Li4Mg2ZnCdAs4 (I-42m)

This crystal was modelled from Li2MgZnSb2 (P-4m2; itself a constructed crystal) by replacing Sb by As, then replacing 50% of the Zn by Cd in an ordered pattern.

How was it computed?
Our DFT code relaxed the cell in HSE06, with our DFT code's soft PAW datasets, plane waves to 420 eV, Gaussian smearing of 0.02 eV. A copy was also relaxed with r2SCAN (our DFT code) and the machine-learned potential MACE-MPA-0.

Computing times, on virtual CPUs of a shared AMD EPYC server
Method | k-points | One run
HSE06 (our DFT code) | 5×5×5 | 93 s on 4 CPUs
r2SCAN (our DFT code) | 5×5×5 | 65 s on 1 CPU
MN15-L (VASP) | 5×5×5 | not given
SCAN (GPAW) | 5×5×5 | not given
DD-RSH-CAM (our DFT code) | 3×3×3 | 1.8 min on 1 CPU
MACE-MPA-0 | n/a | under 1 s on 1 CPU
One run is the wall time to compute the 12-atom cell from scratch, at fixed geometry with those k-points, plus any analysis of its bands, orbitals and charges, which differs between methods. One run of DD-RSH-CAM (our DFT code) leaves out the run for its permittivity.

Where are the atoms?
The crystal is tetragonal (I-42m). Its primitive cell in extended XYZ format, in Å:
12
Lattice="-4.34 4.34 0 -4.34 -4.34 0 4.34 0 6.1323" pbc="T T T"
Li 0 0 0.035
Li 0 0 6.097
Li -2.17 -2.17 3.066
Li -2.17 2.17 3.066
Mg -2.17 -2.17 0
Mg -2.17 2.17 0
Cd 0 0 3.066
Zn -4.34 0 3.066
As -4.34 -2.083 1.537
As -4.34 2.083 1.537
As 2.257 0 4.595
As -2.257 0 4.595

What does the calculation predict?
Band gap (eV): HSE06 gives 1.70, r2SCAN gives 1.46
Formation energy (eV/atom): HSE06 gives −0.727, r2SCAN gives −0.745, MACE-MPA-0 gives −0.614
Volume per atom (Å³): HSE06 gives 19.25, r2SCAN gives 19.18, MACE-MPA-0 gives 19.78
Bulk modulus (GPa): MACE-MPA-0 gives 56

In HSE06 the gap is direct in this ordered cell. All-electron LDA (VWN) in the program FLEUR disagrees on the band gap, giving 0.74 eV. PBEsol in our DFT code disagrees on the band gap, giving 0.89 eV.

What is known of its stability?
At 0 K, HSE06 finds no imaginary vibration at the zone centre.